Relaxed structures: P4/nmm Ta2Se(001) on Fm-3m TaN(100)

4 cells of Ta2Se(001) on 5 of TaN(100), with [010] along [01-3]; the film is strained by +3.1% and +3.1% in the plane and −1.5% along its normal. The learned potential PET-MAD placed the film on the substrate, for up to three pairs of terminations. DFT then relaxed up to 6 Å on each side of the interface, with the rest of the substrate held and the rest of the film rigid, and the same atoms of each slab alone.

The interface (30 N, 16 Se and 62 Ta atoms), relaxed in r2SCAN+rVV10:
108
Lattice="3.1032 6.2063 0 -6.2063 3.1032 0 0 0 44.8" pbc="T T F"
N -3.381 3.003 6.953
N -0.277 3.003 6.953
N -3.381 6.106 6.953
N -0.277 6.106 6.953
N 2.826 6.106 6.953
Ta -1.831 1.448 7.314
Ta -4.934 4.551 7.314
Ta -1.831 4.551 7.314
Ta 1.272 4.551 7.314
Ta -1.831 7.654 7.314
Ta -3.341 3.025 9.24
Ta -0.238 3.025 9.24
Ta -3.341 6.128 9.24
Ta -0.238 6.128 9.24
Ta 2.865 6.128 9.24
N -1.789 1.476 9.491
N -4.892 4.58 9.491
N -1.789 4.58 9.491
N 1.314 4.58 9.491
N -1.789 7.683 9.491
N -3.404 3.011 11.494
N -0.301 3.011 11.494
N -3.404 6.114 11.494
N -0.301 6.114 11.494
N 2.802 6.114 11.494
Ta -1.844 1.462 11.706
Ta -4.947 4.565 11.706
Ta -1.844 4.565 11.706
Ta 1.259 4.565 11.706
Ta -1.844 7.668 11.706
Ta -0.005 0.123 13.685
Ta -3.093 3.198 13.697
Ta 0 3.198 13.693
Ta -3.087 6.31 13.663
Ta 0.017 6.318 13.692
N 1.547 4.748 13.982
N -4.655 4.753 14.001
N -1.555 4.762 13.995
N -1.566 7.857 14.001
N -1.563 1.647 14.073
N -3.199 6.235 15.89
N -0.032 0.056 15.984
N -3.229 3.131 15.987
N -0.115 3.21 15.964
N -0.038 6.209 15.975
Ta -1.7 4.71 16.197
Ta 1.523 4.669 16.193
Ta -4.761 4.756 16.21
Ta -1.645 7.72 16.201
Ta -1.631 1.599 16.283
Ta -3.141 6.265 18.136
Ta -0.029 3.048 18.205
Ta -3.05 3.16 18.215
Ta 2.955 6.252 18.21
Ta -0.076 6.365 18.209
N -4.645 4.633 18.413
N -1.524 4.748 18.398
N 1.428 4.673 18.397
N -1.647 7.898 18.417
N -1.602 1.601 18.633
Se 0.702 2.468 21.092
Se -2.47 3.903 21.095
Se 2.369 5.494 21.097
Se -0.807 6.929 21.093
Ta -3.155 6.248 22.238
Ta -0.052 4.698 22.347
Ta -1.602 1.595 22.447
Ta -4.705 3.144 22.36
Ta 0.732 2.381 23.916
Ta -2.388 3.93 23.917
Ta 2.283 5.465 23.917
Ta -0.838 7.014 23.917
Ta -1.605 1.594 25.422
Ta -4.708 3.145 25.422
Ta -0.053 4.697 25.422
Ta -3.156 6.249 25.422
Ta 0.723 2.37 27.019
Ta -2.38 3.921 27.019
Ta 2.274 5.473 27.019
Ta -0.829 7.024 27.019
Se -1.604 1.592 28.195
Se -4.707 3.143 28.195
Se -0.052 4.695 28.195
Se -3.155 6.246 28.195
Se 0.722 2.368 30.981
Se -2.381 3.92 30.981
Se 2.274 5.471 30.981
Se -0.829 7.023 30.981
Ta -1.604 1.594 32.157
Ta -4.707 3.146 32.157
Ta -0.052 4.698 32.157
Ta -3.155 6.249 32.157
Ta 0.723 2.37 33.754
Ta -2.38 3.922 33.754
Ta 2.275 5.474 33.754
Ta -0.828 7.025 33.754
Ta -1.604 1.594 35.243
Ta -4.707 3.146 35.243
Ta -0.052 4.697 35.243
Ta -3.156 6.249 35.243
Ta 0.718 2.366 36.821
Ta -2.385 3.918 36.821
Ta 2.27 5.47 36.821
Ta -0.833 7.021 36.821
Se -1.607 1.594 37.982
Se -4.71 3.145 37.982
Se -0.055 4.697 37.982
Se -3.158 6.248 37.982

The strained slab of P4/nmm Ta2Se(001) alone (16 Se and 32 Ta atoms), relaxed in r2SCAN+rVV10:
48
Lattice="3.1032 6.2063 0 -6.2063 3.1032 0 0 0 30.24" pbc="T T F"
Se 0.526 2.211 6.649
Se -2.577 3.762 6.649
Se 2.078 5.314 6.649
Se -1.025 6.865 6.649
Ta -1.801 1.435 7.883
Ta -4.904 2.986 7.883
Ta -0.25 4.538 7.883
Ta -3.353 6.09 7.883
Ta 0.527 2.21 9.451
Ta -2.577 3.762 9.451
Ta 2.078 5.313 9.451
Ta -1.025 6.865 9.451
Ta -1.801 1.434 10.955
Ta -4.904 2.986 10.955
Ta -0.249 4.537 10.955
Ta -3.352 6.089 10.955
Ta 0.527 2.21 12.552
Ta -2.576 3.761 12.552
Ta 2.078 5.313 12.552
Ta -1.025 6.865 12.552
Se -1.8 1.432 13.728
Se -4.903 2.983 13.728
Se -0.248 4.535 13.728
Se -3.352 6.087 13.728
Se 0.526 2.208 16.514
Se -2.577 3.76 16.514
Se 2.078 5.311 16.514
Se -1.025 6.863 16.514
Ta -1.8 1.435 17.69
Ta -4.903 2.986 17.69
Ta -0.248 4.538 17.69
Ta -3.351 6.089 17.69
Ta 0.527 2.21 19.287
Ta -2.576 3.762 19.287
Ta 2.079 5.314 19.287
Ta -1.024 6.865 19.287
Ta -1.8 1.434 20.776
Ta -4.903 2.986 20.776
Ta -0.249 4.537 20.776
Ta -3.352 6.089 20.776
Ta 0.522 2.207 22.354
Ta -2.581 3.758 22.354
Ta 2.074 5.31 22.354
Ta -1.029 6.861 22.354
Se -1.803 1.434 23.515
Se -4.906 2.985 23.515
Se -0.251 4.537 23.515
Se -3.354 6.088 23.515
